Relaxed surfaces of AgZnGaS3 (Cm)

Miller indices refer to the conventional cell with roughly a = 13.1 Å, b = 3.8 Å, c = 5.7 Å, beta = 115.8°. A slab's termination, or an adsorbate's site, needn't be the most stable one. Unless it was free, the lattice is the bulk crystal's, which may come from another functional.

A (010) slab (6 Ag, 6 Ga, 18 S and 6 Zn atoms), relaxed in r2SCAN:
36
Lattice="5.6638 0 0 0.0286 11.6389 0 0 0 23.8965" pbc="T T F"
S 1.021 5.8 6.76
S 1.477 9.442 7.068
S 1.502 2.101 7.179
Zn 0.247 3.89 7.692
Ga 0.348 7.669 7.679
Ag 0.368 11.59 7.677
Ag 2.587 5.839 8.798
S 3.924 0.001 9.026
Ga 2.783 1.94 9.004
Zn 2.704 9.719 8.991
S 4.159 3.806 9.144
S 4.291 7.824 9.164
Ag 5.635 11.631 10.939
S 1.45 2.075 10.967
Zn 5.544 3.903 11.043
S 1.167 5.822 10.962
S 1.416 9.521 10.958
Ga 5.652 7.729 11.082
Ga 2.806 1.909 12.815
S 3.984 0.002 12.935
S 4.234 3.702 12.939
S 4.296 7.894 12.929
Zn 2.727 9.722 12.853
Ag 2.789 5.811 12.958
S 1.444 2.004 14.732
S 1.342 9.626 14.752
Zn 5.522 3.9 14.905
S 1.106 5.82 14.87
Ga 5.629 7.759 14.892
Ag 5.404 0.019 15.099
Ga 3.166 1.849 16.218
Ag 3.186 5.771 16.219
Zn 3.093 9.709 16.205
S 4.348 7.92 16.718
S 4.294 3.623 16.829
S 3.867 11.62 17.137

A (20-1) slab (3 Ag, 3 Ga, 9 S and 3 Zn atoms), relaxed in r2SCAN with the first 6 atoms held:
18
Lattice="3.7986 0 0 1.8993 6.4782 0 0 0 28.1415" pbc="T T F"
Ag 1.899 3.981 12.288
S 1.899 1.473 12.706
Ga 3.799 1.02 14.001
S 1.899 5.266 14.475
Zn 3.799 4.53 15.597
S 3.799 2.254 15.854
S 1.899 3.711 7.402
Ag 1.899 6.026 7.902
Ga 3.799 3.517 8.767
S 3.799 1.317 9.461
Zn 1.899 0.502 10.582
S 3.799 4.693 10.687
Ag 1.899 1.472 17.396
S 3.799 5.451 17.765
Ga 1.899 5.079 19.136
S 1.899 2.814 19.544
Zn 3.799 1.715 20.153
S 1.899 6.184 21.003

A (51-2) slab (6 Ag, 6 Ga, 18 S and 6 Zn atoms), relaxed in r2SCAN with the first 12 atoms held:
36
Lattice="6.7509 0 0 -0.2505 9.4728 0 0 0 24.4601" pbc="T T F"
S 0.881 5.601 11.116
Zn 5.447 6.279 11.243
S 3.484 2.246 11.279
Ag 1.078 3.065 11.305
Ga 3.134 9.378 11.324
S 5.276 8.594 11.387
S 1.949 8.676 13.074
S 4.552 5.32 13.237
Zn -0.235 9.354 13.201
S 6.595 2.196 13.344
Ga 4.453 2.98 13.282
Ag 2.146 6.14 13.263
S 5.172 8.809 6.709
S 3.193 2.41 7.445
S 1.18 5.539 7.4
Zn 3.685 0.137 7.732
Ag 5.659 6.641 7.681
Ga 1.289 3.4 8.026
Ag 6.189 9.193 8.965
S 6.541 2.326 9.191
Zn 4.42 3.216 9.245
Ga 2.071 6.327 9.354
S 2.066 8.67 9.371
S 4.216 5.507 9.454
S 3.261 2.279 15.047
S 5.553 8.396 15.159
Zn 1.034 2.88 15.251
S 0.914 5.228 15.279
Ga 5.535 6.036 15.253
Ag 3.037 9.199 15.355
Zn 2.384 6.314 16.604
Ga 0.247 9.326 16.647
Ag 4.898 3.091 16.758
S 4.434 5.539 17.123
S 0.261 1.947 17.245
S 1.991 8.333 17.513

A (31-1) slab (5 Ag, 5 Ga, 15 S and 5 Zn atoms), relaxed in r2SCAN with the first 10 atoms held:
30
Lattice="6.7509 0 0 -1.3192 6.6909 0 0 0 27.4449" pbc="T T F"
S 5.494 0.101 11.609
Zn 3.31 0.712 11.929
S 3.138 2.883 12.744
Ga 0.996 3.652 12.913
S 1.096 5.903 13.556
Ag -1.31 6.679 13.82
S -0.188 2.468 14.381
Zn 4.379 3.079 14.701
S 4.207 5.251 15.516
Ga 2.065 6.019 15.685
S -0.435 4.752 7.157
Ga 4.569 5.719 7.936
S 5.807 1.268 8.051
S 2.924 4.404 8.627
Ag 3.574 2.034 8.748
Zn 0.773 5.127 9.003
S 2.032 0.537 10.028
Ga -0.097 1.388 10.158
S -0.013 3.613 10.836
Ag 4.227 4.319 10.842
S 3.506 1.586 16.404
Ag 1.127 2.461 16.533
S 0.917 4.913 17.277
Zn 5.371 5.242 17.482
S 6.531 0.876 18.087
Ga 4.483 1.891 18.532
Ag 2.604 5.151 19.138
Zn 1.566 0.835 19.27
S 4.739 3.971 19.275
S 3.468 0.731 20.231
